Relaxed surfaces of LaTa2Ge2 (I4/mmm)

Miller indices refer to the conventional cell with roughly a = 4.1 Å, c = 12.3 Å. A slab's termination, or an adsorbate's site, needn't be the most stable one. Unless it was free, the lattice is the bulk crystal's, which may come from another functional.

A (112) slab with Ge2La2 beyond the crystal's formula (Ge12La7Ta10), relaxed in r2SCAN+rVV10:
29
Lattice="5.8016 0 0 0 6.7469 0 0 0 31.3541" pbc="T T F"
La 0 0.246 8.041
Ge 2.901 1.242 8.514
Ge 0 4.205 9.632
La 2.901 5.43 10.403
Ta 1.426 2.096 10.503
Ta 4.376 2.096 10.503
Ge 0 6.627 11.043
Ge 2.901 3.065 12.499
Ta 1.452 0.878 13.078
Ta 4.35 0.878 13.078
La 0 4.241 13.054
Ge 2.901 5.43 13.606
Ge 0 1.826 15.128
La 2.901 3.005 15.677
Ta 1.454 6.379 15.677
Ta 4.348 6.379 15.677
Ge 0 4.185 16.226
Ge 2.901 0.58 17.748
La 0 1.77 18.301
Ta 1.452 5.133 18.277
Ta 4.35 5.133 18.277
Ge 2.901 2.945 18.855
Ge 0 6.13 20.311
Ta 1.426 3.915 20.851
Ta 4.376 3.915 20.851
La 2.901 0.581 20.951
Ge 0 1.806 21.722
Ge 2.901 4.769 22.84
La 0 5.765 23.313

A (112) slab with Ge6La4 beyond the crystal's formula (Ge18La10Ta12), relaxed in r2SCAN+rVV10:
40
Lattice="8.8983 0 0 1.333 8.7979 0 0 0 30.2265" pbc="T T F"
La 3.286 2.825 10.023
Ge 5.519 4.746 10.088
La 8.525 7.331 10.056
Ge 6.039 1.393 10.53
Ge 2.282 5.763 10.53
Ge 1.254 1.078 11.654
Ge 6.558 5.639 12.069
Ta 7.648 0.863 12.534
Ta 5.779 3.099 12.534
La 9.291 4.103 12.47
Ta 3.93 5.25 12.534
Ta 1.999 7.432 12.534
La 5.448 8.572 12.47
Ge 3.17 2.725 13.058
Ge 8.323 7.157 13.098
Ge 7.44 2.59 14.577
Ge 3.675 6.968 14.577
La 1.331 1.144 15.042
Ta 6.709 0.068 15.113
Ta 4.837 2.245 15.113
Ta 2.945 4.446 15.113
Ta 1.072 6.623 15.113
La 6.451 5.547 15.185
Ge 9.24 4.102 15.65
Ge 5.44 8.522 15.65
Ge 9.69 8.333 17.128
Ge 4.612 3.966 17.169
Ta 3.852 1.442 17.693
Ta 2.003 3.593 17.693
Ta 9.032 5.828 17.693
Ta 7.116 8.057 17.693
La 7.389 2.589 17.757
La 3.667 6.918 17.757
Ge 1.224 1.052 18.158
Ge 6.528 5.613 18.573
Ge 5.5 0.929 19.696
Ge 1.742 5.299 19.696
Ge 2.262 1.946 20.139
La 4.496 3.866 20.204
La 9.488 8.158 20.171

A (112) slab with Ge4La4 beyond the crystal's formula (Ge20La12Ta16), relaxed in r2SCAN+rVV10:
48
Lattice="5.8016 0 0 0 13.4938 0 0 0 31.3541" pbc="T T F"
La 0 1.237 7.965
Ge 2.901 1.511 8.548
Ge 0 4.299 9.939
La 2.901 5.54 10.501
La 2.901 12.409 10.482
Ta 1.426 2.198 10.594
Ta 4.376 2.198 10.594
Ge 0 13.371 10.89
Ge 0 6.765 11.095
Ge 2.901 9.701 12.247
Ge 2.901 3.113 12.574
La 0 10.93 12.982
Ta 1.451 0.863 13.072
Ta 4.351 0.863 13.072
La 0 4.286 13.134
Ta 1.46 7.614 13.084
Ta 4.342 7.614 13.084
Ge 2.901 12.115 13.57
Ge 2.901 5.46 13.658
Ge 0 1.815 15.108
Ge 0 8.573 15.134
Ta 1.453 13.11 15.634
Ta 4.348 13.11 15.634
La 2.901 3.005 15.677
Ta 1.453 6.394 15.72
Ta 4.348 6.394 15.72
La 2.901 9.752 15.677
Ge 0 4.196 16.246
Ge 0 10.932 16.22
Ge 2.901 0.551 17.696
Ge 2.901 7.39 17.784
La 0 1.724 18.22
Ta 1.451 5.147 18.282
Ta 4.351 5.147 18.282
Ta 1.46 11.891 18.271
Ta 4.342 11.891 18.271
La 0 8.575 18.372
Ge 2.901 2.898 18.78
Ge 2.901 9.803 19.107
Ge 0 12.74 20.259
Ge 0 6.133 20.464
Ta 1.426 3.812 20.76
Ta 4.376 3.812 20.76
La 2.901 0.47 20.853
La 2.901 7.095 20.872
Ge 0 1.711 21.415
Ge 2.901 4.5 22.806
La 0 4.773 23.389

A (112) slab with Ge8La5 beyond the crystal's formula (Ge22La12Ta14), relaxed in r2SCAN+rVV10:
48
Lattice="8.8983 0 0 1.333 8.7979 0 0 0 29.8626" pbc="T T F"
La 6.229 1.39 8.629
La 2.577 6.046 8.645
Ge 5.031 4.247 8.91
Ge 0.067 0.109 9.195
Ge 9.506 4.212 10.18
Ge 5.462 8.323 10.222
Ge 6.713 3.761 10.742
La 3.188 2.623 10.949
La 8.388 7.081 11.035
Ta 8.493 1.812 11.098
Ta 4.953 5.835 11.055
Ta 2.972 8.144 11.148
Ge 5.947 1.132 11.602
Ge 2.283 5.656 11.639
Ge 1.344 1.149 13.033
Ge 6.52 5.652 13.176
Ta 5.852 3.089 13.438
Ta 7.672 0.841 13.608
La 9.286 4.162 13.592
La 5.478 8.531 13.636
Ta 3.934 5.261 13.652
Ta 1.981 7.401 13.736
Ge 3.206 2.732 14.11
Ge 8.309 7.127 14.252
Ge 7.425 2.577 15.611
Ge 3.63 6.973 15.753
Ta 4.855 2.304 16.126
La 1.358 1.173 16.226
Ta 2.902 4.443 16.211
Ta 6.729 0.066 16.254
La 6.449 5.542 16.271
Ta 9.882 6.615 16.424
Ge 9.214 4.052 16.687
Ge 5.492 8.555 16.83
Ge 4.553 4.048 18.224
Ge 9.788 8.572 18.261
Ta 3.864 1.56 18.714
La 7.346 2.623 18.827
Ta 1.883 3.869 18.808
Ta 7.242 7.892 18.764
La 3.648 7.081 18.914
Ge 9.022 5.943 19.121
Ge 1.374 1.381 19.641
Ge 6.228 5.492 19.682
Ge 5.436 0.797 20.667
Ge 1.805 5.457 20.953
La 4.259 3.658 21.217
La 9.505 8.314 21.234

A (112) slab with Ge6La2 beyond the crystal's formula (Ge14La6Ta8), relaxed in r2SCAN+rVV10:
28
Lattice="5.8016 0 0 0 6.7469 0 0 0 28.7351" pbc="T T F"
La 3.108 5.554 7.859
Ge 3.108 2.017 7.975
Ge 0.207 2.041 8.146
Ge 0.207 6.353 8.376
Ge 3.108 3.171 10.102
Ta 1.628 0.93 10.363
Ta 4.588 0.93 10.363
La 0.207 4.267 10.464
Ge 3.108 5.553 11.006
Ge 0.207 1.8 12.476
La 3.108 3.011 13.096
Ta 1.654 6.389 13.055
Ta 4.562 6.389 13.055
Ge 0.207 4.207 13.618
Ge 3.108 0.557 15.117
La 0.207 1.752 15.639
Ta 1.661 5.121 15.68
Ta 4.555 5.121 15.68
Ge 3.108 2.964 16.259
Ge 0.207 5.957 17.729
La 3.108 0.497 18.271
Ta 1.687 3.834 18.372
Ta 4.529 3.834 18.372
Ge 0.207 1.593 18.633
Ge 3.108 5.157 20.36
Ge 3.108 2.722 20.59
Ge 0.207 2.746 20.76
La 0.207 5.957 20.876
